Relaxed surfaces of CdBe5Se6 (R3)

Miller indices refer to the conventional cell with roughly a = 6.5 Å, c = 18.4 Å. A slab's termination, or an adsorbate's site, needn't be the most stable one. Unless it was free, the lattice is the bulk crystal's, which may come from another functional.

A (10-10) slab (30 Be, 6 Cd and 36 Se atoms), relaxed in r2SCAN with the first 24 atoms held:
72
Lattice="6.5123 0 0 0 18.5144 0 0 0 24.2868" pbc="T T F"
Se 1.211 11.504 10.95
Be 3.256 0.063 11.215
Se 3.256 2.38 11.215
Be 1.033 3.092 11.242
Se 0.793 5.333 11.239
Cd 3.256 6.092 11.215
Se 3.256 8.665 11.215
Be 1.088 9.264 11.157
Be 3.256 12.31 11.215
Se 3.256 14.59 11.215
Be 1.134 15.435 11.247
Se 1.253 17.676 11.457
Se 4.467 17.676 12.83
Be 4.345 15.435 13.037
Se 0 2.247 13.095
Be 4.391 3.092 13.127
Be 0 6.234 13.095
Se 0 8.552 13.095
Be 4.29 9.264 13.122
Se 4.049 11.504 13.119
Cd 0 12.263 13.095
Se 0 14.836 13.095
Be 0 18.481 13.095
Se 4.509 5.333 13.337
Se 1.135 17.631 7.023
Se 0.681 11.37 7.272
Se 3.402 14.91 7.35
Se 3.193 2.256 7.508
Se 1.142 5.451 7.478
Se 3.218 8.572 7.578
Cd 2.941 12.446 7.67
Be 2.815 0.155 7.85
Be 2.957 6.465 7.94
Be 1.466 15.684 7.874
Be 1.432 3.388 8
Be 1.28 9.436 7.996
Se 4.449 5.333 9.003
Be 0.033 12.302 9.208
Cd 0.045 18.431 9.23
Be 4.285 3.082 9.266
Be 0.015 6.132 9.268
Se 0.048 14.701 9.325
Be 4.285 15.404 9.313
Se 4.067 17.682 9.336
Se 6.478 2.512 9.356
Se 6.46 8.411 9.398
Be 4.351 9.282 9.377
Se 4.497 11.521 9.527
Se 1.192 5.345 14.78
Se 3.189 2.456 14.908
Be 1.02 3.081 14.922
Se 3.259 14.735 14.939
Se 3.279 8.425 15.001
Be 3.291 12.406 15.037
Be 1.019 15.435 15.004
Se 0.826 17.685 15.031
Be 3.28 6.071 15.105
Be 1.119 9.252 15.058
Cd 3.331 18.387 15.101
Se 1.26 11.509 15.242
Be 4.699 9.554 16.29
Be 4.527 3.327 16.368
Be 6.244 12.533 16.358
Be 4.711 15.61 16.403
Be 6.088 0.197 16.474
Cd 6.183 6.327 16.637
Se 6.415 2.335 16.744
Se 4.372 11.619 16.792
Se 0.046 14.596 16.801
Se 0.079 8.799 16.963
Se 3.932 5.249 17.086
Se 4.463 17.569 17.288

A (11-20) slab (20 Be, 4 Cd and 24 Se atoms), relaxed in r2SCAN with the first 24 atoms held:
48
Lattice="7.2266 0 0 1.3579 9.6327 0 0 0 25.401" pbc="T T F"
Be 6.302 1.638 10.446
Se 1.054 2.844 10.446
Cd 4.224 4.775 10.446
Se 6.421 6.114 10.446
Be 2.308 8.01 10.446
Se 4.255 9.196 10.446
Se 7.856 9.217 11.239
Be 2.671 1.559 11.535
Be 5.941 8.053 11.48
Be 7.895 4.847 11.581
Se 4.692 2.548 11.657
Se 2.472 6.192 11.699
Se 2.129 1.297 13.702
Be 5.242 3.194 13.702
Se 7.19 4.38 13.702
Be 3.368 6.455 13.702
Se 5.347 7.66 13.702
Cd 8.516 9.591 13.702
Se 3.564 4.401 14.495
Be 1.649 3.237 14.736
Be 3.602 0.031 14.837
Be 6.963 6.375 14.791
Se 1.758 7.364 14.913
Se 5.407 1.375 14.955
Se 2.289 1.39 7.031
Se 7.234 4.4 7.214
Se 5.396 7.696 7.28
Cd 0.203 0.131 7.461
Be 5.451 3.411 7.694
Be 3.661 6.57 7.691
Se 3.57 4.431 7.877
Be 1.62 3.19 8.187
Be 3.543 0.033 8.292
Be 6.925 6.344 8.268
Se 1.758 7.371 8.33
Se 5.407 1.375 8.4
Se 1.027 2.852 16.939
Se 6.373 6.103 16.927
Se 4.269 9.174 16.944
Be 6.14 1.567 17.066
Cd 4.128 4.709 17.079
Be 2.23 7.933 17.054
Be 6.222 8.232 17.43
Be 2.867 1.682 17.523
Be 0.951 5.024 17.543
Se 7.959 9.263 17.994
Se 4.614 2.518 18.36
Se 2.468 6.186 18.401
